Relaxed structures from a DFT study of O at the coincidence interface of Mo(110) with Si-terminated 3C-SiC(111)

They can include metastable forms and reference structures, such as a clean host or a free molecule. Learned potentials proposed many of the starting structures, and made any amorphous part.

A periodic cell (C40Mo69OSi40), relaxed in r2SCAN with the first 32 atoms held:
150
Lattice="-2.7286 7.7175 0 -10.9142 0 0 0.1092 -0.5503 23.1472" pbc="T T T"
Si -10.949 0.038 20.033
Si -5.492 0.038 20.033
Si -10.917 6.227 20.016
Si -5.46 6.227 20.016
Si -8.182 1.572 20.094
Si -2.725 1.572 20.094
Si -10.912 3.148 20.081
Si -5.455 3.148 20.081
Si -8.202 4.701 20.083
Si -2.745 4.701 20.083
C -7.278 0.025 20.551
C -1.821 0.025 20.551
C -10.006 4.699 20.576
C -4.549 4.699 20.576
C -12.711 6.24 20.667
C -7.254 6.24 20.667
C -10.028 1.592 20.796
C -4.571 1.592 20.796
C -7.26 3.145 20.77
C -1.803 3.145 20.77
Mo -10.318 -0.107 22.623
Mo -4.861 -0.107 22.623
Mo -8.581 2.448 22.64
Mo -3.124 2.448 22.64
Mo -12.339 5.031 22.587
Mo -6.882 5.031 22.587
Mo -7.63 -0.115 22.688
Mo -2.173 -0.115 22.688
Mo -11.343 2.441 22.689
Mo -5.886 2.441 22.689
Mo -9.587 5.02 22.696
Mo -4.13 5.02 22.696
Mo -9.591 1.707 1.732
Mo -6.859 1.723 1.692
Mo -4.139 1.709 1.725
Mo -1.398 1.723 1.689
Mo -10.534 4.274 1.683
Mo -7.806 4.295 1.72
Mo -5.083 4.274 1.681
Mo -2.345 4.297 1.72
Mo -11.442 6.845 1.724
Mo -5.99 6.846 1.722
Mo -8.686 6.863 1.734
Mo -3.225 6.863 1.728
Mo -10.503 0.42 3.946
Mo -5.059 0.428 3.946
Mo -11.417 2.993 3.936
Mo -8.68 2.989 3.938
Mo -5.963 2.996 3.938
Mo -3.228 3 3.921
Mo -12.313 5.562 3.937
Mo -6.863 5.562 3.945
Mo -7.779 0.418 3.975
Mo -2.32 0.419 3.954
Mo -9.598 5.574 3.966
Mo -4.142 5.579 3.95
Mo -4.146 1.726 6.143
Mo -1.399 1.714 6.142
Mo -5.026 4.273 6.15
Mo -9.6 1.71 6.176
Mo -6.866 1.688 6.215
Mo -10.478 4.269 6.157
Mo -7.752 4.261 6.191
Mo -2.301 4.282 6.153
Mo -8.656 6.838 6.17
Mo -3.204 6.849 6.164
Mo -11.387 6.872 6.218
Mo -5.95 6.854 6.162
Mo -5.056 0.406 8.414
Mo -2.368 0.495 8.352
Mo -8.671 2.941 8.43
Mo -11.359 2.971 8.41
Mo -3.226 3.007 8.399
Mo -12.238 5.453 8.428
Mo -6.716 5.484 8.429
Mo -9.493 5.57 8.429
Mo -4.044 5.619 8.414
Mo -10.514 0.387 8.451
Mo -7.877 0.468 8.477
Mo -5.875 2.981 8.453
O -9.23 7.23 9.644
Mo -1.741 -0.125 10.623
Mo -10.051 1.681 10.648
Mo -4.415 1.708 10.644
Mo -1.918 3.169 10.628
Mo -10.238 4.538 10.637
Mo -4.727 4.634 10.618
Mo -7.664 6.297 10.634
Mo -7.357 3.288 10.65
Mo -12.979 6.254 10.659
Si -10.992 6.267 12.435
Si -5.566 0.111 12.507
Si -8.253 1.581 12.451
Si -2.788 1.584 12.548
Si -5.568 3.141 12.518
Si -8.326 4.707 12.525
Si -2.841 4.688 12.539
Si -5.58 6.226 12.521
Si -0.076 0.062 12.558
Si -11.034 3.132 12.569
C -7.355 0.07 13.115
C -10.082 1.604 13.137
C -4.617 1.616 13.132
C -7.377 3.152 13.124
C -10.121 4.69 13.132
C -4.65 4.683 13.143
C -12.807 6.227 13.147
C -7.382 6.256 13.129
C -1.899 0.044 13.16
C -1.913 3.139 13.162
Si -1.882 0.048 15.049
Si -7.34 0.057 15.011
Si -10.062 1.599 15.03
Si -4.609 1.606 15.031
Si -7.348 3.142 15.015
Si -10.076 4.687 15.024
Si -4.616 4.686 15.036
Si -12.786 6.225 15.03
Si -7.347 6.233 15.024
Si -1.888 3.14 15.053
C -9.145 0.06 15.631
C -3.694 0.061 15.631
C -6.424 1.601 15.633
C -0.964 1.595 15.647
C -9.154 3.145 15.639
C -11.878 4.677 15.64
C -6.427 4.682 15.625
C -9.149 6.228 15.631
C -3.683 6.222 15.641
C -3.698 3.146 15.651
Si -9.124 0.054 17.531
Si -3.672 0.054 17.534
Si -6.409 1.599 17.544
Si -11.857 4.679 17.54
Si -6.405 4.68 17.532
Si -9.132 6.221 17.538
Si -3.671 6.219 17.546
Si -0.949 1.596 17.554
Si -9.134 3.144 17.551
Si -3.68 3.144 17.56
C -10.925 0.055 18.142
C -5.471 0.056 18.139
C -10.946 6.223 18.113
C -5.49 6.222 18.111
C -8.224 1.609 18.171
C -2.768 1.607 18.173
C -10.947 3.127 18.17
C -5.494 3.129 18.168
C -8.199 4.679 18.159
C -2.74 4.677 18.164

A slab (C40Mo70OSi40, net moment 1.9 μB), relaxed in r2SCAN with the first 32 atoms held:
151
Lattice="-2.7286 7.7175 0 -10.9142 0 0 0 0 34.14" pbc="T T F"
Si -5.492 0.038 13.994
Si -0.035 0.038 13.994
Si -10.912 3.148 14.042
Si -5.455 3.148 14.042
Si -8.202 4.701 14.045
Si -2.745 4.701 14.045
Si -10.917 6.227 13.978
Si -5.46 6.227 13.978
Si -8.182 1.572 14.055
Si -2.725 1.572 14.055
C -7.278 0.025 14.513
C -1.821 0.025 14.513
C -10.006 4.699 14.537
C -4.549 4.699 14.537
C -12.711 6.24 14.628
C -7.254 6.24 14.628
C -7.26 3.145 14.731
C -1.803 3.145 14.731
C -10.028 1.592 14.758
C -4.571 1.592 14.758
Mo -12.339 5.031 16.548
Mo -6.882 5.031 16.548
Mo -11.343 2.441 16.65
Mo -8.581 2.448 16.601
Mo -5.886 2.441 16.65
Mo -3.124 2.448 16.601
Mo -13.046 7.61 16.584
Mo -10.358 7.602 16.65
Mo -7.589 7.61 16.584
Mo -4.901 7.602 16.65
Mo -9.587 5.02 16.657
Mo -4.13 5.02 16.657
O -8.509 0.054 5.315
Si -8.245 4.672 6.425
Si -0.087 0.061 6.498
Si -8.269 1.328 6.507
Si -2.788 1.59 6.507
Si -5.502 3.105 6.458
Si -10.973 3.162 6.459
Si -2.765 4.686 6.492
Si -5.513 6.215 6.499
Si -10.996 6.496 6.508
Si -5.513 0.039 6.596
C -7.367 3.038 6.938
C -10.089 4.784 6.942
C -1.882 0.045 7.104
C -10.057 1.601 7.082
C -4.584 1.59 7.118
C -1.859 3.136 7.087
C -4.591 4.667 7.073
C -7.314 6.191 7.096
C -12.781 6.251 7.093
C -7.227 0.051 7.35
Si -7.329 3.101 8.931
Si -10.051 4.716 8.935
Si -1.861 0.045 8.998
Si -10.051 1.598 8.988
Si -4.583 1.595 9.017
Si -1.856 3.136 8.988
Si -4.582 4.67 8.978
Si -12.77 6.231 8.997
Si -7.309 6.207 8.997
Si -7.279 0.048 9.143
C -3.668 0.046 9.61
C -9.129 0.062 9.633
C -0.945 1.591 9.612
C -3.664 3.14 9.619
C -9.137 3.155 9.564
C -6.401 4.645 9.569
C -11.848 4.681 9.587
C -3.665 6.218 9.604
C -6.389 1.615 9.66
C -9.103 6.198 9.652
Si -3.656 0.046 11.5
Si -9.123 0.053 11.512
Si -6.389 1.61 11.537
Si -0.938 1.594 11.511
Si -9.122 3.148 11.496
Si -3.658 3.142 11.519
Si -11.838 4.677 11.491
Si -6.388 4.662 11.485
Si -9.108 6.201 11.528
Si -3.66 6.214 11.502
C -10.921 0.052 12.115
C -5.458 0.053 12.115
C -8.217 1.612 12.14
C -2.755 1.603 12.141
C -10.934 3.126 12.129
C -5.471 3.13 12.148
C -8.179 4.665 12.135
C -2.723 4.676 12.127
C -10.934 6.22 12.085
C -5.481 6.211 12.073
Mo -9.496 1.16 18.832
Mo -6.761 1.178 18.795
Mo -4.041 1.159 18.834
Mo -1.302 1.176 18.792
Mo -10.442 3.724 18.786
Mo -7.707 3.745 18.821
Mo -4.987 3.726 18.783
Mo -2.249 3.745 18.822
Mo -11.346 6.298 18.824
Mo -8.592 6.312 18.837
Mo -5.893 6.299 18.827
Mo -3.132 6.312 18.839
Mo -11.334 2.45 21.038
Mo -8.604 2.449 21.036
Mo -5.872 2.449 21.038
Mo -3.147 2.449 21.014
Mo -12.23 5.014 21.046
Mo -6.783 5.021 21.03
Mo -13.149 7.592 21.026
Mo -7.703 7.599 21.042
Mo -9.512 5.034 21.053
Mo -4.053 5.027 21.051
Mo -10.423 7.584 21.06
Mo -4.968 7.591 21.059
Mo -6.786 1.147 23.275
Mo -9.514 1.163 23.275
Mo -4.065 1.154 23.276
Mo -1.328 1.165 23.25
Mo -10.42 3.749 23.279
Mo -7.694 3.734 23.274
Mo -4.964 3.731 23.255
Mo -2.229 3.744 23.274
Mo -11.332 6.316 23.285
Mo -8.604 6.297 23.288
Mo -5.883 6.31 23.254
Mo -3.139 6.304 23.256
Mo -8.603 2.447 25.471
Mo -5.892 2.442 25.495
Mo -3.146 2.447 25.511
Mo -11.316 2.455 25.494
Mo -12.246 5.032 25.541
Mo -9.524 5.025 25.523
Mo -6.797 5.026 25.505
Mo -4.065 5.024 25.479
Mo -13.139 7.587 25.504
Mo -10.413 7.588 25.524
Mo -7.691 7.581 25.541
Mo -4.957 7.589 25.48
Mo -1.293 1.117 27.631
Mo -9.602 1.224 27.611
Mo -4.002 1.182 27.569
Mo -6.818 1.293 27.572
Mo -10.394 3.601 27.568
Mo -7.604 3.669 27.613
Mo -2.292 3.714 27.568
Mo -5.002 3.775 27.631
Mo -5.765 6.285 27.634
Mo -3.257 6.327 27.634

A slab (C40Mo70OSi40, net moment 2 μB), relaxed in r2SCAN with the first 32 atoms held:
151
Lattice="-2.7286 7.7175 0 -10.9142 0 0 0 0 34.14" pbc="T T F"
Si -5.492 0.038 13.994
Si -0.035 0.038 13.994
Si -10.912 3.148 14.042
Si -5.455 3.148 14.042
Si -8.202 4.701 14.045
Si -2.745 4.701 14.045
Si -10.917 6.227 13.978
Si -5.46 6.227 13.978
Si -8.182 1.572 14.055
Si -2.725 1.572 14.055
C -7.278 0.025 14.513
C -1.821 0.025 14.513
C -10.006 4.699 14.537
C -4.549 4.699 14.537
C -12.711 6.24 14.628
C -7.254 6.24 14.628
C -7.26 3.145 14.731
C -1.803 3.145 14.731
C -10.028 1.592 14.758
C -4.571 1.592 14.758
Mo -12.339 5.031 16.548
Mo -6.882 5.031 16.548
Mo -11.343 2.441 16.65
Mo -8.581 2.448 16.601
Mo -5.886 2.441 16.65
Mo -3.124 2.448 16.601
Mo -13.046 7.61 16.584
Mo -10.358 7.602 16.65
Mo -7.589 7.61 16.584
Mo -4.901 7.602 16.65
Mo -9.587 5.02 16.657
Mo -4.13 5.02 16.657
Si -5.511 0.048 6.502
Si -0.054 0.048 6.502
Si -8.242 1.587 6.505
Si -2.785 1.587 6.505
Si -10.969 3.136 6.501
Si -5.512 3.136 6.501
Si -8.239 4.677 6.5
Si -2.781 4.677 6.5
Si -10.966 6.224 6.502
Si -5.509 6.224 6.502
C -7.318 0.047 7.099
C -1.861 0.047 7.099
C -10.051 1.594 7.099
C -4.594 1.594 7.099
C -7.324 3.131 7.096
C -1.866 3.131 7.096
C -10.049 4.68 7.095
C -4.592 4.68 7.095
C -12.776 6.221 7.094
C -7.318 6.221 7.094
Si -7.311 0.047 8.999
Si -1.854 0.047 8.999
Si -10.044 1.594 9.001
Si -4.587 1.594 9.001
Si -7.317 3.132 8.998
Si -1.86 3.132 8.998
Si -10.041 4.679 8.997
Si -4.584 4.679 8.997
Si -12.766 6.221 8.996
Si -7.309 6.221 8.996
C -9.122 0.054 9.605
C -3.665 0.053 9.605
C -6.401 1.59 9.619
C -0.944 1.59 9.62
C -9.128 3.137 9.62
C -3.671 3.137 9.62
C -11.852 4.671 9.606
C -6.395 4.671 9.606
C -9.117 6.221 9.611
C -3.66 6.221 9.612
Si -9.112 0.05 11.498
Si -3.655 0.05 11.498
Si -6.394 1.593 11.516
Si -0.937 1.593 11.516
Si -9.121 3.14 11.52
Si -3.664 3.14 11.52
Si -11.844 4.674 11.501
Si -6.387 4.675 11.5
Si -9.115 6.217 11.507
Si -3.658 6.217 11.507
C -10.913 0.052 12.111
C -5.456 0.052 12.111
C -8.213 1.604 12.144
C -2.756 1.604 12.143
C -10.937 3.124 12.139
C -5.48 3.124 12.139
C -8.185 4.675 12.132
C -2.728 4.674 12.132
C -10.934 6.219 12.082
C -5.477 6.219 12.082
Mo -9.497 1.161 18.832
Mo -6.762 1.18 18.795
Mo -4.042 1.16 18.835
Mo -1.303 1.178 18.792
Mo -10.442 3.727 18.785
Mo -7.707 3.747 18.821
Mo -4.988 3.728 18.783
Mo -2.249 3.746 18.821
Mo -11.347 6.301 18.822
Mo -8.593 6.314 18.837
Mo -5.894 6.3 18.827
Mo -3.133 6.314 18.839
Mo -11.334 2.453 21.037
Mo -8.605 2.454 21.035
Mo -5.873 2.454 21.039
Mo -3.147 2.452 21.014
Mo -12.231 5.017 21.045
Mo -9.513 5.042 21.05
Mo -6.784 5.028 21.03
Mo -13.152 7.597 21.024
Mo -7.702 7.604 21.044
Mo -4.056 5.031 21.051
Mo -10.423 7.589 21.06
Mo -4.969 7.595 21.062
Mo -1.327 1.169 23.249
Mo -9.512 1.167 23.275
Mo -6.788 1.153 23.277
Mo -4.065 1.159 23.285
Mo -7.701 3.744 23.27
Mo -4.966 3.736 23.252
Mo -2.229 3.745 23.265
Mo -10.425 3.752 23.275
Mo -11.335 6.325 23.281
Mo -8.607 6.303 23.291
Mo -5.888 6.312 23.259
Mo -3.139 6.309 23.258
Mo -11.303 2.448 25.487
Mo -3.145 2.449 25.514
Mo -8.602 2.464 25.47
Mo -5.901 2.46 25.484
Mo -12.24 5.03 25.528
Mo -9.532 5.036 25.519
Mo -6.788 5.04 25.511
Mo -4.059 5.019 25.468
Mo -13.136 7.603 25.502
Mo -10.414 7.604 25.529
Mo -4.947 7.592 25.495
Mo -7.695 7.593 25.563
Mo -9.641 1.214 27.649
Mo -6.827 1.331 27.571
Mo -4.118 1.252 27.612
Mo -10.401 3.586 27.564
Mo -7.614 3.715 27.598
Mo -2.258 3.704 27.557
Mo -4.981 3.77 27.634
Mo -3.128 6.231 27.575
Mo -1.293 1.099 27.705
Mo -5.689 6.29 27.672
O -2.831 0.25 28.809

A slab (C40Mo70OSi40, net moment 2 μB), relaxed in r2SCAN with the first 32 atoms held:
151
Lattice="-2.7286 7.7175 0 -10.9142 0 0 0 0 34.14" pbc="T T F"
Si -5.492 0.038 13.994
Si -0.035 0.038 13.994
Si -10.912 3.148 14.042
Si -5.455 3.148 14.042
Si -8.202 4.701 14.045
Si -2.745 4.701 14.045
Si -10.917 6.227 13.978
Si -5.46 6.227 13.978
Si -8.182 1.572 14.055
Si -2.725 1.572 14.055
C -7.278 0.025 14.513
C -1.821 0.025 14.513
C -10.006 4.699 14.537
C -4.549 4.699 14.537
C -12.711 6.24 14.628
C -7.254 6.24 14.628
C -7.26 3.145 14.731
C -1.803 3.145 14.731
C -10.028 1.592 14.758
C -4.571 1.592 14.758
Mo -12.339 5.031 16.548
Mo -6.882 5.031 16.548
Mo -11.343 2.441 16.65
Mo -8.581 2.448 16.601
Mo -5.886 2.441 16.65
Mo -3.124 2.448 16.601
Mo -13.046 7.61 16.584
Mo -10.358 7.602 16.65
Mo -7.589 7.61 16.584
Mo -4.901 7.602 16.65
Mo -9.587 5.02 16.657
Mo -4.13 5.02 16.657
Si -5.511 0.048 6.502
Si -0.054 0.048 6.502
Si -8.242 1.587 6.504
Si -2.785 1.587 6.504
Si -10.969 3.136 6.501
Si -5.512 3.136 6.501
Si -8.239 4.677 6.5
Si -2.781 4.677 6.5
Si -10.966 6.224 6.502
Si -5.509 6.224 6.502
C -7.318 0.047 7.098
C -1.861 0.047 7.098
C -10.051 1.594 7.099
C -4.594 1.594 7.099
C -7.324 3.131 7.096
C -1.867 3.131 7.096
C -10.049 4.68 7.095
C -4.592 4.68 7.095
C -12.776 6.221 7.094
C -7.318 6.221 7.094
Si -7.311 0.047 8.998
Si -1.854 0.047 8.998
Si -10.044 1.594 9.001
Si -4.587 1.594 9.001
Si -7.317 3.132 8.998
Si -1.86 3.132 8.998
Si -10.041 4.679 8.997
Si -4.584 4.679 8.997
Si -12.766 6.221 8.996
Si -7.309 6.221 8.996
C -9.122 0.054 9.605
C -3.665 0.054 9.605
C -6.401 1.59 9.619
C -0.944 1.59 9.619
C -9.128 3.137 9.62
C -3.671 3.137 9.62
C -11.852 4.671 9.606
C -6.395 4.671 9.606
C -9.117 6.221 9.611
C -3.66 6.221 9.611
Si -3.655 0.05 11.497
Si -9.112 0.05 11.498
Si -6.394 1.593 11.516
Si -0.937 1.593 11.516
Si -9.121 3.14 11.52
Si -3.664 3.14 11.52
Si -11.844 4.675 11.501
Si -6.387 4.675 11.5
Si -9.115 6.217 11.507
Si -3.658 6.217 11.507
C -10.913 0.053 12.111
C -5.456 0.053 12.111
C -8.213 1.605 12.143
C -2.756 1.604 12.143
C -10.936 3.124 12.139
C -5.48 3.124 12.139
C -8.185 4.675 12.132
C -2.728 4.674 12.132
C -10.934 6.219 12.082
C -5.477 6.219 12.082
Mo -9.495 1.162 18.831
Mo -6.761 1.18 18.794
Mo -4.041 1.162 18.831
Mo -1.301 1.18 18.791
Mo -10.44 3.727 18.785
Mo -7.705 3.749 18.823
Mo -4.986 3.729 18.783
Mo -2.249 3.747 18.821
Mo -11.345 6.301 18.825
Mo -8.59 6.316 18.835
Mo -5.89 6.303 18.827
Mo -3.129 6.314 18.837
Mo -11.334 2.449 21.038
Mo -8.605 2.453 21.036
Mo -5.871 2.454 21.038
Mo -3.145 2.451 21.017
Mo -12.228 5.017 21.044
Mo -6.785 5.02 21.031
Mo -13.152 7.597 21.026
Mo -7.703 7.601 21.042
Mo -9.513 5.036 21.056
Mo -4.054 5.03 21.051
Mo -10.422 7.589 21.059
Mo -4.972 7.587 21.052
Mo -9.511 1.168 23.269
Mo -6.787 1.154 23.276
Mo -4.063 1.16 23.274
Mo -1.321 1.176 23.258
Mo -7.69 3.74 23.277
Mo -4.966 3.736 23.256
Mo -10.417 3.761 23.28
Mo -2.235 3.754 23.269
Mo -11.336 6.322 23.282
Mo -8.595 6.305 23.279
Mo -5.877 6.319 23.253
Mo -3.139 6.31 23.257
Mo -11.353 2.438 25.457
Mo -5.893 2.443 25.498
Mo -8.63 2.456 25.488
Mo -3.156 2.456 25.509
Mo -9.542 5.015 25.503
Mo -6.8 5.027 25.52
Mo -4.066 5.031 25.494
Mo -13.134 7.588 25.501
Mo -10.412 7.591 25.503
Mo -7.699 7.585 25.534
Mo -4.969 7.585 25.484
Mo -12.231 5.016 25.551
Mo -9.586 1.2 27.564
Mo -3.993 1.208 27.572
Mo -1.292 1.171 27.601
Mo -6.795 1.282 27.562
Mo -2.251 3.722 27.579
Mo -4.989 3.774 27.648
Mo -5.758 6.288 27.645
Mo -3.275 6.345 27.635
Mo -10.384 3.671 27.682
Mo -7.603 3.711 27.68
O -9.041 4.299 28.865

A slab (C40Mo70OSi40, net moment 2 μB), relaxed in r2SCAN with the first 32 atoms held:
151
Lattice="-2.7286 7.7175 0 -10.9142 0 0 0 0 34.14" pbc="T T F"
Si -5.492 0.038 13.994
Si -0.035 0.038 13.994
Si -10.912 3.148 14.042
Si -5.455 3.148 14.042
Si -8.202 4.701 14.045
Si -2.745 4.701 14.045
Si -10.917 6.227 13.978
Si -5.46 6.227 13.978
Si -8.182 1.572 14.055
Si -2.725 1.572 14.055
C -7.278 0.025 14.513
C -1.821 0.025 14.513
C -10.006 4.699 14.537
C -4.549 4.699 14.537
C -12.711 6.24 14.628
C -7.254 6.24 14.628
C -7.26 3.145 14.731
C -1.803 3.145 14.731
C -10.028 1.592 14.758
C -4.571 1.592 14.758
Mo -12.339 5.031 16.548
Mo -6.882 5.031 16.548
Mo -11.343 2.441 16.65
Mo -8.581 2.448 16.601
Mo -5.886 2.441 16.65
Mo -3.124 2.448 16.601
Mo -13.046 7.61 16.584
Mo -10.358 7.602 16.65
Mo -7.589 7.61 16.584
Mo -4.901 7.602 16.65
Mo -9.587 5.02 16.657
Mo -4.13 5.02 16.657
Si -5.511 0.049 6.502
Si -0.053 0.049 6.502
Si -8.242 1.587 6.505
Si -2.785 1.587 6.505
Si -10.969 3.136 6.501
Si -5.512 3.136 6.501
Si -8.238 4.677 6.5
Si -2.781 4.677 6.5
Si -10.966 6.224 6.502
Si -5.509 6.224 6.502
C -7.318 0.047 7.099
C -1.861 0.047 7.099
C -10.051 1.594 7.099
C -4.594 1.594 7.099
C -7.323 3.131 7.096
C -1.866 3.131 7.096
C -10.049 4.68 7.095
C -4.592 4.68 7.095
C -12.775 6.221 7.094
C -7.318 6.221 7.094
Si -7.311 0.047 8.999
Si -1.854 0.047 8.999
Si -10.044 1.594 9.001
Si -4.587 1.594 9.001
Si -7.317 3.132 8.998
Si -1.86 3.132 8.998
Si -10.041 4.679 8.997
Si -4.584 4.679 8.997
Si -12.766 6.221 8.997
Si -7.309 6.221 8.996
C -9.122 0.054 9.606
C -3.665 0.054 9.605
C -6.401 1.59 9.62
C -0.944 1.59 9.62
C -9.128 3.138 9.62
C -3.671 3.137 9.62
C -11.852 4.671 9.606
C -6.395 4.671 9.606
C -9.117 6.221 9.612
C -3.66 6.221 9.612
Si -3.654 0.05 11.498
Si -9.112 0.05 11.498
Si -6.394 1.593 11.516
Si -0.937 1.593 11.516
Si -9.121 3.14 11.52
Si -3.664 3.14 11.52
Si -11.844 4.675 11.501
Si -6.387 4.675 11.5
Si -9.114 6.217 11.507
Si -3.657 6.217 11.507
C -10.913 0.053 12.111
C -5.456 0.053 12.111
C -8.213 1.605 12.144
C -2.756 1.604 12.144
C -10.936 3.124 12.139
C -5.48 3.124 12.139
C -8.185 4.675 12.132
C -2.728 4.675 12.132
C -10.934 6.219 12.082
C -5.477 6.219 12.082
Mo -9.495 1.163 18.833
Mo -6.759 1.181 18.795
Mo -4.039 1.163 18.834
Mo -1.3 1.18 18.793
Mo -10.439 3.728 18.786
Mo -7.705 3.749 18.82
Mo -4.984 3.73 18.782
Mo -2.247 3.749 18.823
Mo -11.344 6.301 18.825
Mo -8.589 6.315 18.835
Mo -5.89 6.303 18.827
Mo -3.129 6.316 18.839
Mo -11.332 2.456 21.039
Mo -8.601 2.454 21.036
Mo -5.87 2.457 21.037
Mo -3.145 2.457 21.015
Mo -12.228 5.019 21.048
Mo -6.778 5.026 21.028
Mo -13.146 7.595 21.026
Mo -7.699 7.607 21.042
Mo -9.51 5.039 21.052
Mo -4.05 5.033 21.054
Mo -10.42 7.586 21.057
Mo -4.963 7.597 21.058
Mo -1.322 1.174 23.247
Mo -9.505 1.168 23.272
Mo -6.778 1.16 23.271
Mo -4.062 1.167 23.267
Mo -7.693 3.745 23.273
Mo -4.961 3.741 23.254
Mo -10.414 3.758 23.282
Mo -2.226 3.753 23.283
Mo -11.326 6.325 23.289
Mo -8.598 6.303 23.283
Mo -5.88 6.32 23.256
Mo -3.131 6.317 23.261
Mo -8.6 2.448 25.47
Mo -11.303 2.454 25.484
Mo -5.901 2.466 25.488
Mo -3.143 2.464 25.514
Mo -9.519 5.027 25.529
Mo -6.797 5.028 25.503
Mo -4.072 5.039 25.494
Mo -13.146 7.59 25.511
Mo -10.401 7.596 25.52
Mo -7.694 7.601 25.528
Mo -4.96 7.612 25.469
Mo -12.238 5.038 25.563
Mo -1.311 1.143 27.635
Mo -9.588 1.198 27.597
Mo -4.032 1.212 27.557
Mo -6.804 1.327 27.567
Mo -10.38 3.581 27.568
Mo -2.172 3.663 27.612
Mo -5.891 6.402 27.576
Mo -7.562 3.7 27.65
Mo -4.999 3.816 27.705
Mo -3.329 6.342 27.672
O -3.461 4.664 28.808

A slab (C40Mo70OSi40, net moment 2.1 μB), relaxed in r2SCAN with the first 32 atoms held:
151
Lattice="-2.7286 7.7175 0 -10.9142 0 0 0 0 34.14" pbc="T T F"
Si -5.492 0.038 13.994
Si -0.035 0.038 13.994
Si -10.912 3.148 14.042
Si -5.455 3.148 14.042
Si -8.202 4.701 14.045
Si -2.745 4.701 14.045
Si -10.917 6.227 13.978
Si -5.46 6.227 13.978
Si -8.182 1.572 14.055
Si -2.725 1.572 14.055
C -7.278 0.025 14.513
C -1.821 0.025 14.513
C -10.006 4.699 14.537
C -4.549 4.699 14.537
C -12.711 6.24 14.628
C -7.254 6.24 14.628
C -7.26 3.145 14.731
C -1.803 3.145 14.731
C -10.028 1.592 14.758
C -4.571 1.592 14.758
Mo -12.339 5.031 16.548
Mo -6.882 5.031 16.548
Mo -11.343 2.441 16.65
Mo -8.581 2.448 16.601
Mo -5.886 2.441 16.65
Mo -3.124 2.448 16.601
Mo -13.046 7.61 16.584
Mo -10.358 7.602 16.65
Mo -7.589 7.61 16.584
Mo -4.901 7.602 16.65
Mo -9.587 5.02 16.657
Mo -4.13 5.02 16.657
O -8.193 4.736 4.802
Si -8.234 4.666 6.348
Si -5.503 0.049 6.489
Si -0.032 0.047 6.483
Si -8.229 1.602 6.511
Si -2.798 1.608 6.492
Si -5.548 3.118 6.493
Si -10.956 3.154 6.491
Si -2.763 4.679 6.486
Si -10.94 6.202 6.503
Si -5.535 6.216 6.809
C -7.311 0.041 7.079
C -1.865 0.042 7.061
C -10.049 1.594 7.082
C -4.594 1.6 7.103
C -7.331 3.142 7.108
C -1.866 3.131 7.095
C -10.027 4.674 7.102
C -4.598 4.679 7.054
C -12.768 6.22 7.084
C -7.324 6.22 7.105
Si -7.308 0.046 8.985
Si -1.854 0.051 9.017
Si -10.036 1.596 8.988
Si -4.593 1.595 8.999
Si -7.321 3.13 8.989
Si -1.857 3.138 8.991
Si -10.038 4.673 8.981
Si -4.587 4.675 9.016
Si -12.758 6.219 8.989
Si -7.319 6.223 9.019
C -9.12 0.053 9.596
C -3.665 0.058 9.612
C -6.402 1.589 9.618
C -0.942 1.591 9.607
C -9.129 3.135 9.62
C -3.671 3.139 9.614
C -11.85 4.671 9.603
C -6.396 4.671 9.611
C -9.121 6.219 9.611
C -3.658 6.22 9.606
Si -9.11 0.05 11.493
Si -3.655 0.052 11.505
Si -6.396 1.592 11.514
Si -0.936 1.593 11.515
Si -9.121 3.138 11.517
Si -3.665 3.142 11.522
Si -11.843 4.675 11.497
Si -6.387 4.673 11.506
Si -9.115 6.216 11.508
Si -3.655 6.217 11.511
C -10.913 0.053 12.107
C -5.456 0.052 12.111
C -8.213 1.604 12.141
C -2.755 1.607 12.14
C -10.937 3.123 12.135
C -5.479 3.122 12.138
C -8.185 4.674 12.13
C -2.727 4.675 12.129
C -10.934 6.219 12.079
C -5.476 6.219 12.081
Mo -9.496 1.16 18.832
Mo -6.76 1.179 18.795
Mo -4.04 1.159 18.834
Mo -1.301 1.177 18.792
Mo -10.441 3.725 18.786
Mo -7.706 3.746 18.821
Mo -4.986 3.726 18.782
Mo -2.248 3.745 18.822
Mo -11.345 6.299 18.824
Mo -8.591 6.313 18.837
Mo -5.892 6.299 18.827
Mo -3.131 6.312 18.839
Mo -8.603 2.45 21.036
Mo -11.332 2.451 21.037
Mo -5.871 2.45 21.038
Mo -3.146 2.45 21.014
Mo -12.228 5.015 21.046
Mo -6.781 5.022 21.03
Mo -13.148 7.593 21.026
Mo -7.701 7.6 21.042
Mo -9.511 5.035 21.053
Mo -4.052 5.028 21.052
Mo -10.422 7.585 21.06
Mo -4.966 7.592 21.059
Mo -6.784 1.148 23.275
Mo -9.512 1.164 23.275
Mo -4.063 1.155 23.276
Mo -1.326 1.166 23.25
Mo -7.692 3.735 23.274
Mo -4.961 3.732 23.255
Mo -2.227 3.745 23.274
Mo -10.418 3.75 23.279
Mo -11.33 6.318 23.285
Mo -8.602 6.298 23.287
Mo -5.881 6.311 23.254
Mo -3.137 6.305 23.256
Mo -8.601 2.448 25.471
Mo -5.889 2.443 25.495
Mo -3.144 2.448 25.511
Mo -11.314 2.456 25.495
Mo -12.244 5.033 25.541
Mo -9.522 5.027 25.524
Mo -6.795 5.027 25.505
Mo -4.062 5.025 25.479
Mo -13.137 7.588 25.504
Mo -10.41 7.589 25.524
Mo -7.689 7.582 25.541
Mo -4.955 7.59 25.48
Mo -1.291 1.118 27.631
Mo -9.6 1.224 27.611
Mo -3.999 1.182 27.568
Mo -6.816 1.294 27.571
Mo -10.39 3.601 27.568
Mo -7.602 3.67 27.613
Mo -2.291 3.715 27.569
Mo -5 3.776 27.63
Mo -5.763 6.286 27.634
Mo -3.256 6.328 27.634
